Relaxed structures: P63/mmc MoTe2(0001) on Immm Na2PtO2(011)

6 cells of MoTe2(0001) on 4 of Na2PtO2(011), with [11-20] along [3-11]; the film is strained by +2.1% and −2.2% in the plane and +0.2% along its normal. The learned potential PET-MAD placed the film on the substrate, for up to three pairs of terminations. DFT then relaxed up to 6 Å on each side of the interface, with the rest of the substrate held and the rest of the film rigid, and the same atoms of each slab alone.

The interface (24 Mo, 40 Na, 40 O, 20 Pt and 48 Te atoms), relaxed in r2SCAN+rVV10:
172
Lattice="-4.7039 5.1972 0 -7.8398 -5.1972 0 0 0 60.48" pbc="T T F"
Na -10.976 0.014 6.981
Na -7.84 0.014 6.981
Na -4.704 0.014 6.981
Na -1.568 0.014 6.981
O -7.841 -3.687 7.602
O -9.409 1.511 7.602
O -6.274 1.511 7.602
O -3.138 1.511 7.602
Pt -9.411 -2.516 8.206
Pt -6.275 -2.516 8.206
Pt -7.843 2.682 8.206
Pt -4.707 2.682 8.206
O -10.979 -1.329 8.792
O -7.844 -1.329 8.792
O -4.708 -1.329 8.792
O -6.276 3.868 8.792
Na -7.847 -4.961 9.554
Na -9.415 0.236 9.554
Na -6.279 0.236 9.554
Na -3.143 0.236 9.554
Na -7.841 -1.993 10.978
Na -4.705 -1.993 10.978
Na -6.273 3.204 10.978
Na -3.138 3.204 10.978
O -9.408 -0.443 11.72
O -6.272 -0.443 11.72
O -3.136 -0.443 11.72
O -4.704 4.754 11.72
Pt -10.976 0.749 12.299
Pt -7.84 0.749 12.299
Pt -4.704 0.749 12.299
Pt -1.568 0.749 12.299
O -7.84 -3.257 12.877
O -9.408 1.94 12.877
O -6.272 1.94 12.877
O -3.136 1.94 12.877
Na -9.408 -1.723 13.622
Na -6.272 -1.723 13.622
Na -3.136 -1.723 13.622
Na -4.704 3.474 13.622
Na -7.84 -3.959 15.059
Na -9.408 1.238 15.059
Na -6.272 1.238 15.059
Na -3.136 1.238 15.059
O -9.408 -2.425 15.804
O -6.272 -2.425 15.804
O -7.84 2.772 15.804
O -4.704 2.772 15.804
Pt -10.976 -1.233 16.382
Pt -7.84 -1.233 16.382
Pt -4.704 -1.233 16.382
Pt -6.272 3.964 16.382
O -9.408 -0.042 16.96
O -6.272 -0.042 16.96
O -3.136 -0.042 16.96
O -4.704 5.155 16.96
Na -6.272 -3.705 17.705
Na -7.84 1.492 17.705
Na -4.704 1.492 17.705
Na -1.568 1.492 17.705
Na -9.408 -0.744 19.142
Na -6.272 -0.744 19.142
Na -3.136 -0.744 19.142
Na -4.704 4.454 19.142
O -10.976 0.79 19.887
O -7.84 0.79 19.887
O -4.704 0.79 19.887
O -1.568 0.79 19.887
Pt -7.84 -3.215 20.465
Pt -9.408 1.982 20.465
Pt -6.272 1.982 20.465
Pt -3.136 1.982 20.465
O -9.407 -2.027 21.033
O -6.272 -2.03 21.038
O -3.136 -2.029 21.035
O -4.704 3.17 21.03
Na -10.976 -0.476 21.8
Na -7.838 -0.478 21.808
Na -4.703 -0.48 21.806
Na -1.568 -0.478 21.799
Na -9.4 -2.725 23.198
Na -6.269 -2.729 23.213
Na -7.842 2.468 23.207
Na -4.701 2.472 23.191
O -10.967 -1.194 23.982
O -7.835 -1.198 24.003
O -4.705 -1.201 23.999
O -6.269 3.999 23.98
Pt -9.404 -0.006 24.548
Pt -6.269 -0.004 24.548
Pt -3.134 -0.005 24.527
Pt -4.701 5.191 24.528
O -6.271 -4.032 25.095
O -7.835 1.175 25.094
O -4.698 1.177 25.066
O -1.565 1.167 25.069
Na -7.851 -2.565 25.844
Na -6.271 2.665 25.829
Na -3.146 2.652 25.806
Na -4.702 -2.552 25.864
Te -12.137 -0.395 28.63
Te -8.751 0.474 28.628
Te -9.795 -2.971 28.683
Te -6.396 -2.106 28.682
Te -2.993 -1.256 28.651
Te -5.358 1.346 28.651
Mo -7.853 -3.592 30.436
Mo -4.447 -2.718 30.439
Mo -10.21 -0.941 30.448
Mo -6.827 -0.078 30.442
Mo -3.426 0.758 30.433
Mo -5.755 3.367 30.442
Te -9.795 -2.984 32.225
Te -6.397 -2.117 32.222
Te -2.998 -1.253 32.231
Te -12.147 -0.387 32.249
Te -5.351 1.35 32.239
Te -8.749 0.485 32.255
Te -7.826 -3.564 35.731
Te -4.429 -2.698 35.731
Te -10.178 -0.965 35.731
Te -6.781 -0.099 35.731
Te -3.384 0.767 35.731
Te -5.736 3.366 35.731
Mo -9.759 -2.982 37.526
Mo -6.362 -2.115 37.526
Mo -2.965 -1.249 37.526
Mo -12.111 -0.383 37.526
Mo -8.714 0.483 37.526
Mo -5.317 1.349 37.526
Te -7.826 -3.564 39.322
Te -4.428 -2.698 39.322
Te -10.178 -0.965 39.322
Te -6.78 -0.099 39.322
Te -3.383 0.767 39.322
Te -5.735 3.365 39.322
Te -9.766 -2.979 42.861
Te -6.369 -2.112 42.861
Te -2.972 -1.246 42.861
Te -12.118 -0.38 42.861
Te -8.721 0.486 42.861
Te -5.324 1.352 42.861
Mo -7.833 -3.56 44.657
Mo -4.435 -2.694 44.657
Mo -10.185 -0.962 44.657
Mo -6.787 -0.095 44.657
Mo -3.39 0.771 44.657
Mo -5.742 3.369 44.657
Te -9.765 -2.979 46.453
Te -6.368 -2.113 46.453
Te -2.971 -1.247 46.453
Te -12.117 -0.381 46.453
Te -8.72 0.486 46.453
Te -5.323 1.352 46.453
Te -7.802 -3.576 49.937
Te -4.405 -2.71 49.937
Te -10.154 -0.978 49.937
Te -6.757 -0.111 49.937
Te -3.36 0.755 49.937
Te -5.712 3.353 49.937
Mo -9.738 -2.993 51.731
Mo -6.341 -2.127 51.731
Mo -2.944 -1.261 51.731
Mo -12.09 -0.395 51.731
Mo -8.693 0.471 51.731
Mo -5.295 1.337 51.731
Te -7.801 -3.577 53.521
Te -4.404 -2.711 53.521
Te -10.153 -0.978 53.521
Te -6.756 -0.112 53.521
Te -3.359 0.754 53.521
Te -5.711 3.353 53.521

The strained slab of P63/mmc MoTe2(0001) alone (24 Mo and 48 Te atoms), relaxed in r2SCAN+rVV10:
72
Lattice="-4.7039 5.1972 0 -7.8398 -5.1972 0 0 0 38.4" pbc="T T F"
Te -9.777 -2.985 6.771
Te -6.38 -2.12 6.77
Te -2.983 -1.252 6.771
Te -12.129 -0.387 6.771
Te -8.732 0.478 6.771
Te -5.335 1.345 6.771
Mo -7.844 -3.567 8.562
Mo -4.447 -2.7 8.562
Mo -10.197 -0.968 8.563
Mo -6.799 -0.102 8.561
Mo -3.401 0.765 8.563
Mo -5.754 3.363 8.563
Te -9.779 -2.984 10.358
Te -6.382 -2.118 10.356
Te -2.985 -1.253 10.357
Te -12.132 -0.386 10.357
Te -8.733 0.48 10.356
Te -5.336 1.346 10.357
Te -7.812 -3.582 13.84
Te -4.415 -2.715 13.84
Te -10.164 -0.983 13.84
Te -6.767 -0.117 13.84
Te -3.369 0.749 13.84
Te -5.721 3.348 13.84
Mo -9.745 -2.999 15.636
Mo -6.348 -2.133 15.636
Mo -2.951 -1.267 15.636
Mo -12.097 -0.401 15.636
Mo -8.7 0.465 15.636
Mo -5.303 1.332 15.636
Te -7.811 -3.582 17.43
Te -4.414 -2.716 17.43
Te -10.163 -0.983 17.43
Te -6.766 -0.117 17.43
Te -3.369 0.749 17.43
Te -5.721 3.348 17.43
Te -9.752 -2.996 20.971
Te -6.355 -2.13 20.971
Te -2.958 -1.264 20.971
Te -12.104 -0.398 20.971
Te -8.707 0.468 20.971
Te -5.309 1.334 20.971
Mo -7.818 -3.578 22.765
Mo -4.421 -2.712 22.765
Mo -10.17 -0.979 22.765
Mo -6.773 -0.113 22.765
Mo -3.376 0.753 22.765
Mo -5.728 3.352 22.765
Te -9.751 -2.997 24.562
Te -6.354 -2.131 24.562
Te -2.956 -1.264 24.562
Te -12.103 -0.398 24.562
Te -8.706 0.468 24.562
Te -5.308 1.334 24.562
Te -7.788 -3.594 28.046
Te -4.391 -2.728 28.046
Te -10.14 -0.995 28.046
Te -6.743 -0.129 28.046
Te -3.345 0.737 28.046
Te -5.697 3.336 28.046
Mo -9.724 -3.011 29.84
Mo -6.327 -2.145 29.84
Mo -2.929 -1.279 29.84
Mo -12.076 -0.413 29.84
Mo -8.679 0.454 29.84
Mo -5.281 1.32 29.84
Te -7.787 -3.595 31.63
Te -4.39 -2.728 31.63
Te -10.139 -0.996 31.63
Te -6.742 -0.13 31.63
Te -3.345 0.736 31.63
Te -5.697 3.335 31.63
